Relaxed structures: P-6m2 NbN(10-10) on Fd-3m ZnCr2O4(100)

4 cells of NbN(10-10) on 1 of ZnCr2O4(100), with [1-210] along [011]; the film is strained by +2.2% and −0.7% in the plane and −0.3% along its normal. The learned potential PET-MAD placed the film on the substrate, for up to three pairs of terminations. DFT then relaxed up to 6 Å on each side of the interface, with the rest of the substrate held and the rest of the film rigid, and the same atoms of each slab alone.

The strained slab of P-6m2 NbN(10-10) alone (20 N and 20 Nb atoms), relaxed in r2SCAN+rVV10:
40
Lattice="5.8641 0 0 -0.0701 5.8637 0 0 0 24" pbc="T T F"
N 0.005 0.183 6.606
N 2.937 0.183 6.606
N -0.03 3.115 6.606
N 2.902 3.115 6.606
Nb 1.453 1.649 7.19
Nb 4.385 1.649 7.19
Nb 1.418 4.581 7.19
Nb 4.35 4.581 7.19
N 1.471 0.183 8.957
N 4.403 0.183 8.957
N 1.436 3.115 8.957
N 4.368 3.115 8.957
Nb -0.013 1.649 9.798
Nb 2.92 1.649 9.798
Nb -0.048 4.581 9.798
Nb 2.885 4.581 9.798
N 0.006 0.183 11.506
N 2.938 0.183 11.506
N -0.029 3.115 11.506
N 2.903 3.115 11.506
Nb 1.451 1.649 12.355
Nb 4.383 1.649 12.355
Nb 1.416 4.581 12.355
Nb 4.348 4.581 12.355
N 1.465 0.183 14.05
N 4.397 0.183 14.05
N 1.43 3.115 14.05
N 4.362 3.115 14.05
Nb -0.019 1.649 14.909
Nb 2.913 1.649 14.909
Nb -0.054 4.581 14.909
Nb 2.878 4.581 14.909
N -0.001 0.184 16.592
N 2.931 0.184 16.592
N -0.036 3.115 16.592
N 2.896 3.115 16.592
Nb 1.448 1.653 17.419
Nb 4.38 1.653 17.419
Nb 1.413 4.585 17.419
Nb 4.345 4.585 17.419

The interface (18 Cr, 20 N, 20 Nb, 36 O and 9 Zn atoms), relaxed in r2SCAN+rVV10:
103
Lattice="5.8641 0 0 -0.0701 5.8637 0 0 0 46.08" pbc="T T F"
O 0.386 0.128 7.055
Cr 1.266 1.533 7.525
O 2.293 2.94 7.451
Zn -0.014 4.917 8.531
Cr 2.898 3.001 9.26
O 4.161 1.53 9.384
O 1.526 1.418 9.463
O 4.214 4.498 9.488
O 1.581 4.51 9.615
Cr 2.959 0.134 9.701
Zn 5.731 1.479 10.542
O 2.897 3.095 11.425
Cr 1.427 4.387 11.582
Cr 4.345 4.372 11.582
O 2.903 5.741 11.58
O 5.818 3.069 11.674
O 5.789 5.723 11.672
Zn 2.915 1.546 12.623
O 1.291 4.415 13.565
O 4.468 4.38 13.565
Cr 0 0 13.664
Cr -0.035 2.932 13.664
O 4.503 1.449 13.764
O 1.326 1.483 13.764
Zn 2.88 4.398 14.707
O 5.845 0.122 15.651
O -0.016 2.809 15.651
O 2.913 0.122 15.849
Cr 1.448 1.466 15.75
Cr 4.381 1.466 15.75
O 2.916 2.809 15.849
Zn -0.052 4.398 16.793
O 1.571 1.449 17.736
O 4.258 1.483 17.736
Cr 2.932 0 17.836
Cr 2.897 2.932 17.836
O 1.536 4.38 17.935
O 4.223 4.415 17.935
Zn -0.018 1.466 18.878
O 2.878 3.054 19.822
O 2.881 5.741 19.822
Cr 1.413 4.398 19.921
Cr 4.346 4.398 19.921
O 5.81 3.054 20.021
O -0.051 5.741 20.021
Zn 2.884 1.465 20.959
O 1.282 4.423 21.896
O 4.468 4.387 21.9
Cr 0.002 0.001 21.996
Cr -0.033 2.947 22.008
O 1.311 1.494 22.109
O 4.512 1.46 22.07
Zn 2.857 4.466 23.053
O 5.811 0.138 23.991
Cr 4.314 1.483 23.976
O 5.815 2.842 23.986
O 2.923 0.207 24.089
Cr 1.454 1.463 24.102
O 2.923 2.843 24.168
Zn 5.384 4.435 25.044
O 1.43 1.583 26.02
Cr 2.865 3.006 26.165
O 4.244 4.245 26.478
Nb 1.267 1.312 27.875
N 2.76 2.855 28.161
N 2.703 5.804 28.204
N 5.69 5.79 28.183
N 5.735 2.79 28.252
Nb 4.24 4.335 28.659
Nb 4.253 1.394 28.845
Nb 1.295 4.321 28.95
N 4.227 2.834 30.559
N 4.206 5.839 30.558
N 1.306 2.974 30.684
N 1.274 5.707 30.677
Nb 2.769 1.407 31.407
Nb 5.736 1.408 31.405
Nb 2.753 4.341 31.44
Nb 5.687 4.338 31.439
N 2.772 2.874 33.127
N 5.704 2.874 33.127
N 2.737 5.806 33.127
N 5.669 5.806 33.127
Nb 1.319 1.408 33.976
Nb 4.252 1.408 33.976
Nb 1.284 4.34 33.976
Nb 4.216 4.34 33.976
N 1.299 2.874 35.671
N 4.231 2.874 35.671
N 1.264 5.806 35.671
N 4.196 5.806 35.671
Nb 2.782 1.409 36.53
Nb 5.714 1.409 36.53
Nb 2.747 4.34 36.53
Nb 5.679 4.34 36.53
N 2.764 2.875 38.213
N 5.697 2.875 38.213
N 2.729 5.807 38.213
N 5.662 5.807 38.213
Nb 1.317 1.413 39.04
Nb 4.249 1.413 39.04
Nb 1.282 4.345 39.04
Nb 4.214 4.345 39.04
